Relaxed structures from a DFT study of CH3C(C)CHCC adsorbed on Ru(0001) precovered with 11.8 O per nm²

They can include metastable forms and reference structures, such as a clean host or a free molecule. Learned potentials proposed many of the starting structures, and made any amorphous part.

A slab (C6H4O12Ru64), relaxed in rev-vdW-DF2 with the first 32 atoms held:
86
Lattice="10.8425 0 0 -5.4212 9.3898 0 0 0 25" pbc="T T F"
Ru 0 1.565 6
Ru 2.711 1.565 6
Ru 5.421 1.565 6
Ru 8.132 1.565 6
Ru -1.355 3.912 6
Ru 1.355 3.912 6
Ru 4.066 3.912 6
Ru 6.777 3.912 6
Ru -2.711 6.26 6
Ru 0 6.26 6
Ru 2.711 6.26 6
Ru 5.421 6.26 6
Ru -4.066 8.607 6
Ru -1.355 8.607 6
Ru 1.355 8.607 6
Ru 4.066 8.607 6
Ru 1.355 0.783 8.138
Ru 4.066 0.783 8.138
Ru 6.777 0.783 8.138
Ru 9.487 0.783 8.138
Ru 0 3.13 8.138
Ru 2.711 3.13 8.138
Ru 5.421 3.13 8.138
Ru 8.132 3.13 8.138
Ru -1.355 5.477 8.138
Ru 1.355 5.477 8.138
Ru 4.066 5.477 8.138
Ru 6.777 5.477 8.138
Ru -2.711 7.825 8.138
Ru 0 7.825 8.138
Ru 2.711 7.825 8.138
Ru 5.421 7.825 8.138
Ru -1.331 8.623 10.232
Ru 4.036 8.619 10.232
Ru -0.025 1.565 10.251
Ru 2.727 1.565 10.251
Ru 5.408 1.566 10.267
Ru 8.132 1.561 10.266
Ru -1.366 3.908 10.252
Ru 1.351 3.909 10.283
Ru 4.072 3.903 10.254
Ru 6.768 3.899 10.273
Ru -2.72 6.256 10.287
Ru -0.004 6.272 10.258
Ru 2.706 6.276 10.261
Ru 5.42 6.255 10.289
Ru -4.071 8.6 10.268
Ru 1.352 8.597 10.271
Ru 1.355 0.782 12.387
Ru -1.369 5.455 12.416
Ru 4.077 5.458 12.418
Ru -2.77 7.807 12.406
Ru 5.471 7.809 12.413
Ru 4.028 0.757 12.466
Ru 6.772 0.768 12.473
Ru 9.519 0.758 12.464
Ru -0.015 3.118 12.489
Ru 2.724 3.117 12.488
Ru 5.427 3.142 12.497
Ru 8.126 3.142 12.493
Ru 1.353 5.485 12.486
Ru 6.773 5.527 12.524
Ru -0.035 7.795 12.475
Ru 2.738 7.799 12.477
O 0.039 1.5 13.68
O 2.668 1.499 13.683
O 5.396 1.538 13.684
O 8.153 1.538 13.679
O 1.355 3.911 13.679
O -1.377 3.952 13.712
O 4.086 3.954 13.712
O -0.078 6.242 13.686
O 2.784 6.244 13.685
O -1.439 8.547 13.664
O 1.35 8.582 13.674
O 4.143 8.55 13.666
C 6.778 3.94 13.758
C -4.065 7.24 13.845
C 6.777 6.233 14.669
C 6.782 3.984 15.199
C 6.778 5.294 15.67
H 5.926 2.141 15.848
H 7.683 2.169 15.863
C 6.793 2.785 16.072
H 6.78 5.565 16.728
H 6.78 3.07 17.131

A slab (C6H4O12Ru64), relaxed in rev-vdW-DF2 with the first 32 atoms held:
86
Lattice="10.8425 0 0 -5.4212 9.3898 0 0 0 25" pbc="T T F"
Ru 0 1.565 6
Ru 2.711 1.565 6
Ru 5.421 1.565 6
Ru 8.132 1.565 6
Ru -1.355 3.912 6
Ru 1.355 3.912 6
Ru 4.066 3.912 6
Ru 6.777 3.912 6
Ru -2.711 6.26 6
Ru 0 6.26 6
Ru 2.711 6.26 6
Ru 5.421 6.26 6
Ru -4.066 8.607 6
Ru -1.355 8.607 6
Ru 1.355 8.607 6
Ru 4.066 8.607 6
Ru 1.355 0.783 8.138
Ru 4.066 0.783 8.138
Ru 6.777 0.783 8.138
Ru 9.487 0.783 8.138
Ru 0 3.13 8.138
Ru 2.711 3.13 8.138
Ru 5.421 3.13 8.138
Ru 8.132 3.13 8.138
Ru -1.355 5.477 8.138
Ru 1.355 5.477 8.138
Ru 4.066 5.477 8.138
Ru 6.777 5.477 8.138
Ru -2.711 7.825 8.138
Ru 0 7.825 8.138
Ru 2.711 7.825 8.138
Ru 5.421 7.825 8.138
Ru -2.732 6.266 10.241
Ru 0.007 6.267 10.239
Ru 2.707 6.269 10.25
Ru -4.091 8.625 10.237
Ru 1.371 8.631 10.237
Ru -0.008 1.565 10.267
Ru 2.704 1.563 10.281
Ru 5.42 1.561 10.284
Ru 8.124 1.569 10.269
Ru -1.361 3.884 10.264
Ru 1.344 3.893 10.262
Ru 4.062 3.9 10.287
Ru 6.779 3.892 10.263
Ru 5.414 6.274 10.253
Ru -1.357 8.609 10.257
Ru 4.062 8.606 10.276
Ru -1.358 5.571 12.3
Ru 1.336 5.496 12.396
Ru 6.794 5.496 12.399
Ru -2.704 7.786 12.369
Ru -0.012 7.78 12.371
Ru 1.362 0.781 12.503
Ru 6.768 0.781 12.507
Ru 9.483 0.816 12.491
Ru 2.708 3.111 12.509
Ru 5.422 3.107 12.51
Ru -0.027 3.196 12.546
Ru 8.158 3.198 12.547
Ru 4.065 5.475 12.485
Ru 2.687 7.812 12.467
Ru 5.437 7.817 12.469
Ru 4.066 0.69 12.61
O -0.001 1.578 13.717
O 8.13 1.581 13.721
O 4.065 3.914 13.697
O 1.35 4 13.7
O 6.779 4 13.701
O 2.646 6.259 13.672
O 5.483 6.26 13.671
O -4.024 8.537 13.677
O 1.31 8.536 13.678
O 4.061 8.607 13.668
O 2.689 1.545 13.754
O 5.44 1.545 13.759
C -1.356 4.175 13.789
C -1.356 8.276 13.758
C -1.356 5.4 14.365
C -1.364 7.771 15.092
C -1.359 6.375 15.346
H 3.149 0.012 16.122
H 4.911 0.036 16.14
C -1.383 8.756 16.215
H -1.36 6.055 16.393
H -1.388 8.265 17.195

A slab (C6H4O12Ru64), relaxed in rev-vdW-DF2 with the first 32 atoms held:
86
Lattice="10.8425 0 0 -5.4212 9.3898 0 0 0 25" pbc="T T F"
Ru 0 1.565 6
Ru 2.711 1.565 6
Ru 5.421 1.565 6
Ru 8.132 1.565 6
Ru -1.355 3.912 6
Ru 1.355 3.912 6
Ru 4.066 3.912 6
Ru 6.777 3.912 6
Ru -2.711 6.26 6
Ru 0 6.26 6
Ru 2.711 6.26 6
Ru 5.421 6.26 6
Ru -4.066 8.607 6
Ru -1.355 8.607 6
Ru 1.355 8.607 6
Ru 4.066 8.607 6
Ru 1.355 0.783 8.138
Ru 4.066 0.783 8.138
Ru 6.777 0.783 8.138
Ru 9.487 0.783 8.138
Ru 0 3.13 8.138
Ru 2.711 3.13 8.138
Ru 5.421 3.13 8.138
Ru 8.132 3.13 8.138
Ru -1.355 5.477 8.138
Ru 1.355 5.477 8.138
Ru 4.066 5.477 8.138
Ru 6.777 5.477 8.138
Ru -2.711 7.825 8.138
Ru 0 7.825 8.138
Ru 2.711 7.825 8.138
Ru 5.421 7.825 8.138
Ru 2.721 1.58 10.241
Ru 8.11 1.58 10.247
Ru 5.406 6.24 10.238
Ru -4.095 8.616 10.249
Ru -1.327 8.624 10.22
Ru -0.003 1.559 10.302
Ru 5.422 1.561 10.272
Ru -1.383 3.909 10.255
Ru 1.362 3.906 10.256
Ru 4.046 3.916 10.271
Ru 6.785 3.907 10.26
Ru -2.717 6.24 10.269
Ru -0.01 6.269 10.286
Ru 2.715 6.25 10.256
Ru 1.349 8.629 10.261
Ru 4.063 8.617 10.29
Ru -2.684 7.852 12.345
Ru -0.017 3.141 12.416
Ru 2.716 7.823 12.408
Ru 5.448 7.862 12.436
Ru 1.326 0.708 12.468
Ru 9.555 0.749 12.502
Ru 4.052 0.779 12.474
Ru 6.808 0.775 12.478
Ru 2.666 3.108 12.471
Ru 5.416 3.135 12.481
Ru 8.159 3.127 12.483
Ru 1.351 5.477 12.491
Ru 4.03 5.488 12.456
Ru 6.775 5.506 12.467
Ru 0 7.834 12.491
Ru -1.397 5.492 12.556
O 5.365 6.288 13.644
O 2.646 1.539 13.675
O 8.194 1.536 13.681
O 5.433 1.559 13.685
O -1.329 3.855 13.724
O 1.307 3.858 13.688
O 4.036 3.911 13.668
O 6.781 3.923 13.692
O 0.007 6.273 13.718
O 2.734 6.325 13.692
C -2.786 6.428 13.711
O -1.395 8.62 13.683
O 1.426 8.607 13.681
C 10.753 0.046 13.907
C -4.498 8.649 14.272
C -3.054 6.801 15.083
C -3.846 7.909 15.303
H 7.988 4.912 16.053
H -1.408 5.921 16.118
C -2.508 5.95 16.181
H -4.089 8.203 16.329
H -2.809 6.317 17.17
